Relaxed structures: Cmcm ZrSi2(010) on Pm-3m RbGeI3(100)

10 cells of ZrSi2(010) on 4 of RbGeI3(100), with [301] along [001]; the film is strained by +0.6% and +0.1% in the plane and −0.1% along its normal. The learned potential PET-MAD placed the film on the substrate, for up to three pairs of terminations. DFT then relaxed up to 6 Å on each side of the interface, with the rest of the substrate held and the rest of the film rigid, and the same atoms of each slab alone.

The strained slab of Cmcm ZrSi2(010) alone (80 Si and 40 Zr atoms), relaxed in r2SCAN+rVV10:
120
Lattice="0 11.6519 0 -11.6519 0 0 0 0 25.6" pbc="T T F"
Si -9.626 0.873 6.556
Si -3.801 0.873 6.567
Si -6.131 2.038 6.556
Si -0.305 2.038 6.567
Si -8.461 3.203 6.567
Si -2.635 3.204 6.556
Si -10.792 4.369 6.556
Si -4.966 4.369 6.567
Si -7.296 5.534 6.556
Si -1.47 5.534 6.567
Si -9.627 6.699 6.567
Si -3.801 6.699 6.556
Si -6.131 7.864 6.567
Si -0.305 7.864 6.556
Si -8.461 9.029 6.556
Si -2.635 9.029 6.567
Si -10.792 10.194 6.567
Si -4.966 10.195 6.556
Si -7.296 11.36 6.567
Si -1.47 11.36 6.556
Zr -5.549 0.291 8.798
Zr -2.053 1.456 8.798
Zr -10.209 2.621 8.798
Zr -6.714 3.787 8.798
Zr -3.218 4.952 8.798
Zr -11.375 6.117 8.798
Zr -7.879 7.282 8.798
Zr -4.383 8.447 8.798
Zr -0.888 9.612 8.798
Zr -9.044 10.778 8.798
Si -11.375 0.291 9.464
Si -7.879 1.456 9.464
Si -4.384 2.621 9.464
Si -0.888 3.787 9.464
Si -9.044 4.952 9.464
Si -5.549 6.117 9.464
Si -2.053 7.282 9.464
Si -10.21 8.447 9.464
Si -6.714 9.612 9.464
Si -3.218 10.778 9.464
Si -9.627 0.874 11.049
Si -6.131 2.039 11.049
Si -2.636 3.204 11.049
Si -10.792 4.369 11.049
Si -7.297 5.535 11.049
Si -3.801 6.7 11.049
Si -0.305 7.865 11.049
Si -8.462 9.03 11.049
Si -4.966 10.195 11.049
Si -1.471 11.36 11.049
Zr -3.801 0.874 11.844
Zr -0.305 2.039 11.844
Zr -8.462 3.204 11.844
Zr -4.966 4.369 11.844
Zr -1.471 5.535 11.844
Zr -9.627 6.7 11.844
Zr -6.131 7.865 11.844
Zr -2.636 9.03 11.844
Zr -10.792 10.195 11.844
Zr -7.297 11.36 11.844
Si -11.375 0.291 13.979
Si -5.549 0.291 13.981
Si -7.879 1.456 13.979
Si -2.053 1.456 13.981
Si -10.21 2.622 13.981
Si -4.383 2.622 13.979
Si -6.714 3.787 13.981
Si -0.888 3.787 13.979
Si -9.044 4.952 13.979
Si -3.218 4.952 13.981
Si -11.375 6.117 13.981
Si -5.549 6.117 13.979
Si -7.879 7.282 13.981
Si -2.053 7.282 13.979
Si -10.21 8.447 13.979
Si -4.383 8.447 13.981
Si -6.714 9.613 13.979
Si -0.888 9.613 13.981
Si -9.044 10.778 13.981
Si -3.218 10.778 13.979
Zr -9.627 0.874 16.09
Zr -6.131 2.039 16.09
Zr -2.636 3.204 16.09
Zr -10.792 4.37 16.09
Zr -7.297 5.535 16.09
Zr -3.801 6.7 16.09
Zr -0.305 7.865 16.09
Zr -8.462 9.03 16.09
Zr -4.966 10.195 16.09
Zr -1.471 11.361 16.09
Si -3.801 0.875 16.994
Si -0.306 2.04 16.994
Si -8.462 3.206 16.994
Si -4.966 4.371 16.994
Si -1.471 5.536 16.994
Si -9.627 6.701 16.994
Si -6.132 7.866 16.994
Si -2.636 9.031 16.994
Si -10.793 10.197 16.994
Si -7.297 11.362 16.994
Si -5.548 0.292 18.678
Si -2.053 1.457 18.678
Si -10.209 2.622 18.678
Si -6.714 3.787 18.678
Si -3.218 4.952 18.678
Si -11.374 6.118 18.678
Si -7.879 7.283 18.678
Si -4.383 8.448 18.678
Si -0.888 9.613 18.678
Si -9.044 10.778 18.678
Zr -11.377 0.292 19.016
Zr -7.881 1.457 19.016
Zr -4.385 2.623 19.016
Zr -0.89 3.788 19.016
Zr -9.046 4.953 19.016
Zr -5.551 6.118 19.016
Zr -2.055 7.283 19.016
Zr -10.211 8.448 19.016
Zr -6.716 9.614 19.016
Zr -3.22 10.779 19.016
